Relaxed structures: C2/c SrSiO3(10-1) on P63/mmc Zr2N2S(0001)

1 cell of SrSiO3(10-1) on 8 of Zr2N2S(0001), with [010] along [11-20]; the film is strained by +1.5% and −4.4% in the plane and +1.0% along its normal. The learned potential PET-MAD placed the film on the substrate, for up to three pairs of terminations. DFT then relaxed up to 6 Å on each side of the interface, with the rest of the substrate held and the rest of the film rigid, and the same atoms of each slab alone.

The interface (64 N, 72 O, 32 S, 24 Si, 24 Sr and 64 Zr atoms), relaxed in r2SCAN+rVV10:
280
Lattice="7.2234 0 0 0 12.5114 0 0 0 60.48" pbc="T T F"
N 1.808 1.052 7.663
N 5.42 1.052 7.663
N 0.003 4.18 7.663
N 3.614 4.18 7.663
N 1.808 7.308 7.663
N 5.42 7.308 7.663
N 0.003 10.436 7.663
N 3.614 10.436 7.663
Zr 0.002 2.092 8.201
Zr 3.614 2.092 8.201
Zr 1.808 5.22 8.201
Zr 5.42 5.22 8.201
Zr 0.002 8.348 8.201
Zr 3.614 8.348 8.201
Zr 1.808 11.476 8.201
Zr 5.42 11.476 8.201
S 0 0.002 10.075
S 3.612 0.002 10.075
S 1.806 3.13 10.075
S 5.418 3.13 10.075
S 0 6.258 10.075
S 3.612 6.258 10.075
S 1.806 9.386 10.075
S 5.418 9.386 10.075
Zr 3.609 2.085 11.971
Zr 7.221 2.085 11.971
Zr 1.803 5.213 11.971
Zr 5.415 5.213 11.971
Zr 3.609 8.341 11.971
Zr 7.221 8.341 11.971
Zr 1.803 11.469 11.971
Zr 5.415 11.469 11.971
N 1.806 1.043 12.406
N 5.418 1.043 12.406
N 0 4.17 12.406
N 3.612 4.17 12.406
N 1.806 7.298 12.406
N 5.418 7.298 12.406
N 0 10.426 12.406
N 3.612 10.426 12.406
N 0 2.085 14.148
N 3.612 2.085 14.148
N 1.806 5.213 14.148
N 5.418 5.213 14.148
N 0 8.341 14.148
N 3.612 8.341 14.148
N 1.806 11.469 14.148
N 5.418 11.469 14.148
Zr 1.806 1.043 14.593
Zr 5.418 1.043 14.593
Zr 0 4.17 14.593
Zr 3.612 4.17 14.593
Zr 1.806 7.298 14.593
Zr 5.418 7.298 14.593
Zr 0 10.426 14.593
Zr 3.612 10.426 14.593
S 0 0 16.488
S 3.612 0 16.488
S 1.806 3.128 16.488
S 5.418 3.128 16.488
S 0 6.256 16.488
S 3.612 6.256 16.488
S 1.806 9.383 16.488
S 5.418 9.383 16.488
Zr 1.806 1.043 18.382
Zr 5.418 1.043 18.382
Zr 0 4.17 18.382
Zr 3.612 4.17 18.382
Zr 1.806 7.298 18.382
Zr 5.418 7.298 18.382
Zr 0 10.426 18.382
Zr 3.612 10.426 18.382
N 0 2.085 18.827
N 3.612 2.085 18.827
N 1.806 5.213 18.827
N 5.418 5.213 18.827
N 0 8.341 18.827
N 3.612 8.341 18.827
N 1.806 11.469 18.827
N 5.418 11.469 18.827
N 1.806 1.043 20.569
N 5.418 1.043 20.569
N 0 4.17 20.569
N 3.612 4.17 20.569
N 1.806 7.298 20.569
N 5.418 7.298 20.569
N 0 10.426 20.569
N 3.612 10.426 20.569
Zr 0 2.085 21.014
Zr 3.612 2.085 21.014
Zr 1.806 5.213 21.014
Zr 5.418 5.213 21.014
Zr 0 8.341 21.014
Zr 3.612 8.341 21.014
Zr 1.806 11.469 21.014
Zr 5.418 11.469 21.014
S 0 0 22.909
S 3.612 0 22.909
S 1.806 3.128 22.909
S 5.418 3.128 22.909
S 0 6.256 22.909
S 3.612 6.256 22.909
S 1.806 9.383 22.909
S 5.418 9.383 22.909
Zr 0 2.085 24.803
Zr 3.612 2.085 24.803
Zr 1.806 5.213 24.803
Zr 5.418 5.213 24.803
Zr 0 8.341 24.803
Zr 3.612 8.341 24.803
Zr 1.806 11.469 24.803
Zr 5.418 11.469 24.803
N 1.806 1.043 25.248
N 5.418 1.043 25.248
N 0 4.17 25.248
N 3.612 4.17 25.248
N 1.806 7.298 25.248
N 5.418 7.298 25.248
N 0 10.426 25.248
N 3.612 10.426 25.248
N 3.608 2.084 26.984
N 7.218 2.085 26.988
N 1.802 5.215 26.989
N 5.413 5.215 26.99
N 0.003 8.34 26.984
N 3.616 8.341 26.988
N 1.809 11.47 26.989
N 5.422 11.471 26.99
Zr 1.803 1.046 27.444
Zr 5.414 1.043 27.428
Zr 3.603 4.171 27.423
Zr 7.222 4.173 27.423
Zr 1.809 7.302 27.444
Zr 5.421 7.298 27.428
Zr 0.009 10.427 27.423
Zr 3.612 10.429 27.423
S 3.595 0.017 29.339
S 1.783 3.1 29.322
S 5.376 3.125 29.289
S 0.015 6.273 29.339
S 1.827 9.356 29.322
S 5.457 9.38 29.289
S 0.024 0.02 29.36
S 3.586 6.276 29.36
Zr 3.581 4.145 31.125
Zr 7.141 4.172 31.101
Zr 0.028 10.4 31.124
Zr 3.692 10.428 31.102
Zr 5.366 1.055 31.191
Zr 5.467 7.311 31.191
Zr 1.726 1.054 31.465
Zr 1.882 7.31 31.465
N 7.069 2.181 31.681
N 5.359 5.211 31.723
N 3.763 8.436 31.682
N 5.474 11.466 31.723
N 3.578 2.109 31.763
N 1.769 5.081 31.783
N 0.03 8.365 31.763
N 1.84 11.337 31.783
O 1.316 0.947 33.516
O 2.288 7.203 33.516
Sr 1.626 4.963 34.385
Sr 1.975 11.218 34.385
O 6.004 1.252 34.703
Si 0.418 1.503 34.709
O 4.821 7.509 34.705
Si 3.184 7.759 34.71
O 6.707 5.634 35.026
O 4.119 11.888 35.023
O 0.646 2.98 35.234
O 2.955 9.235 35.235
Si 4.907 0.535 35.739
Si 5.917 6.791 35.741
Sr 5.518 3.656 35.918
Sr 5.306 9.911 35.919
O 0.976 0.534 35.957
O 2.625 6.79 35.958
O 4.156 1.659 36.586
O 3.023 4.349 36.625
O 6.668 7.915 36.589
O 0.577 10.605 36.625
O 4.966 6.022 36.901
O 5.858 12.279 36.9
Si 3.331 5.832 37.107
Si 0.269 12.088 37.106
Sr 1.949 2.376 37.446
Sr 1.652 8.632 37.446
O 6.563 3.233 38.063
O 4.26 9.487 38.063
O 0.642 0.205 38.52
O 2.958 6.46 38.521
Sr 5.365 1.122 39.071
Sr 5.46 7.377 39.072
Si 6.931 3.934 39.438
Si 3.893 10.19 39.438
O 1.362 3.809 39.623
O 2.238 10.065 39.624
O 3.139 1.945 39.76
O 0.461 8.205 39.757
O 6.553 5.408 39.857
O 4.269 11.665 39.852
Si 2.393 3.009 40.664
O 6.284 3.006 40.665
Sr 1.801 6.137 40.664
Si 1.208 9.264 40.664
O 4.541 9.266 40.665
Sr 1.8 12.393 40.664
O 6.56 0.606 41.472
O 4.269 6.865 41.47
O 3.14 4.071 41.567
O 0.461 10.325 41.569
O 1.363 2.209 41.706
O 2.238 8.463 41.704
Si 6.932 2.081 41.891
Si 3.893 8.339 41.89
Sr 5.351 4.893 42.235
Sr 5.475 11.147 42.237
O 0.648 5.78 42.848
O 2.952 12.039 42.848
O 6.564 2.761 43.28
O 4.259 9.021 43.279
Sr 1.862 3.658 43.891
Sr 1.739 9.912 43.889
Si 3.319 0.209 44.236
Si 0.281 6.465 44.236
O 4.974 0.084 44.421
O 5.85 6.34 44.422
O 4.072 4.479 44.556
O 6.75 10.731 44.558
O 2.941 1.682 44.655
O 0.658 7.94 44.65
Sr 5.413 2.412 45.462
O 0.93 5.54 45.463
Si 4.82 5.539 45.462
Sr 5.412 8.668 45.462
O 2.672 11.793 45.463
Si 6.004 11.795 45.462
O 0.657 3.139 46.269
O 2.949 9.392 46.27
O 6.752 0.346 46.366
O 4.073 6.6 46.367
O 5.85 4.738 46.502
O 4.975 10.995 46.504
Si 0.281 4.614 46.688
Si 3.32 10.867 46.689
Sr 1.739 1.168 47.033
Sr 1.863 7.422 47.035
O 6.526 8.358 47.649
O 4.297 2.095 47.651
O 0.617 5.314 48.071
O 2.981 11.567 48.072
Sr 5.3 6.141 48.713
Sr 5.525 12.397 48.713
Si 3.9 2.682 49.076
Si 6.926 8.94 49.074
O 2.247 2.548 49.203
O 1.356 8.803 49.201
O 0.505 0.651 49.36
O 3.093 6.9 49.363
O 4.24 4.148 49.612
O 6.589 10.405 49.616
O 4.529 1.657 50.211
Sr 1.67 4.89 50.181
O 6.296 7.914 50.208
Sr 1.931 11.143 50.183
Si 1.232 1.737 50.271
Si 2.37 7.992 50.27
O 0.438 2.882 51.007
O 3.167 9.138 51.001
O 2.218 0.91 51.296
O 6.577 5.611 51.288
O 1.382 7.169 51.297
O 4.249 11.867 51.298
Si 3.867 0.881 51.58
Si 6.956 7.137 51.577
Sr 5.575 3.517 51.789
Sr 5.253 9.773 51.792
O 4.336 1.743 52.797
O 6.482 7.995 52.796

The strained slab of C2/c SrSiO3(10-1) alone (72 O, 24 Si and 24 Sr atoms), relaxed in r2SCAN+rVV10:
120
Lattice="7.2234 0 0 0 12.5114 0 0 0 33.6" pbc="T T F"
O 0.753 0.574 7.069
O 2.829 6.838 7.07
Sr 1.639 5.004 8.058
Sr 1.95 11.258 8.058
Si 0.265 1.403 8.302
Si 3.324 7.661 8.306
O 5.837 1.352 8.571
O 0.633 2.926 8.622
O 4.976 7.604 8.57
O 2.958 9.184 8.63
O 6.778 5.647 8.863
O 4.035 11.903 8.861
Si 4.839 0.535 9.595
Si 5.974 6.79 9.596
O 0.914 0.606 9.661
Sr 5.541 3.637 9.682
O 2.675 6.859 9.662
Sr 5.272 9.893 9.682
O 2.973 4.371 10.25
O 0.618 10.628 10.249
O 4.119 1.629 10.505
O 6.694 7.886 10.504
O 4.96 5.978 10.664
O 5.854 12.233 10.662
Si 3.307 5.837 10.794
Si 0.283 12.093 10.793
Sr 1.909 2.385 11.153
Sr 1.681 8.642 11.152
O 6.585 3.213 11.792
O 4.227 9.467 11.792
O 0.679 0.168 12.22
O 2.909 6.423 12.221
Sr 5.354 1.102 12.826
Sr 5.459 7.358 12.826
Si 6.925 3.917 13.176
Si 3.887 10.173 13.176
O 1.356 3.792 13.361
O 2.233 10.048 13.362
O 3.133 1.928 13.498
O 0.455 8.188 13.495
O 6.547 5.391 13.595
O 4.264 11.649 13.59
Si 2.387 2.992 14.402
O 6.278 2.99 14.403
Sr 1.796 6.12 14.402
Si 1.203 9.248 14.402
O 4.536 9.249 14.403
Sr 1.795 12.377 14.402
O 6.555 0.589 15.21
O 4.263 6.848 15.208
O 3.134 4.054 15.305
O 0.455 10.309 15.307
O 1.358 2.192 15.444
O 2.232 8.446 15.442
Si 6.926 2.064 15.629
Si 3.887 8.322 15.628
Sr 5.346 4.876 15.973
Sr 5.469 11.13 15.975
O 0.642 5.763 16.586
O 2.946 12.022 16.586
O 6.558 2.744 17.018
O 4.253 9.004 17.017
Sr 1.856 3.641 17.629
Sr 1.734 9.895 17.628
Si 3.313 0.192 17.974
Si 0.276 6.448 17.974
O 4.968 0.067 18.16
O 5.844 6.323 18.16
O 4.067 4.463 18.294
O 6.745 10.714 18.296
O 2.936 1.666 18.393
O 0.652 7.923 18.388
Sr 5.408 2.395 19.201
O 0.924 5.523 19.201
Si 4.814 5.522 19.2
Sr 5.406 8.651 19.2
O 2.667 11.776 19.201
Si 5.999 11.778 19.2
O 0.651 3.123 20.007
O 2.943 9.375 20.008
O 6.746 0.329 20.104
O 4.067 6.583 20.105
O 5.844 4.721 20.24
O 4.97 10.978 20.242
Si 0.276 4.597 20.427
Si 3.315 10.85 20.427
Sr 1.734 1.151 20.771
Sr 1.857 7.405 20.773
O 4.292 2.078 21.389
O 6.521 8.341 21.387
O 0.612 5.298 21.809
O 2.976 11.55 21.81
Sr 5.295 6.124 22.451
Sr 5.519 12.38 22.451
Si 3.895 2.665 22.814
Si 6.921 8.923 22.812
O 2.241 2.531 22.942
O 1.35 8.786 22.939
O 0.5 0.634 23.099
O 3.088 6.884 23.101
O 4.235 4.131 23.35
O 6.584 10.389 23.354
O 4.524 1.64 23.949
Sr 1.664 4.873 23.919
O 6.291 7.897 23.946
Sr 1.925 11.126 23.921
Si 1.226 1.72 24.009
Si 2.365 7.975 24.008
O 0.432 2.866 24.745
O 3.162 9.121 24.739
O 2.212 0.893 25.034
O 6.572 5.594 25.026
O 1.377 7.152 25.035
O 4.244 11.85 25.036
Si 3.861 0.865 25.318
Si 6.951 7.12 25.315
Sr 5.57 3.5 25.527
Sr 5.247 9.756 25.53
O 4.33 1.726 26.535
O 6.477 7.978 26.534
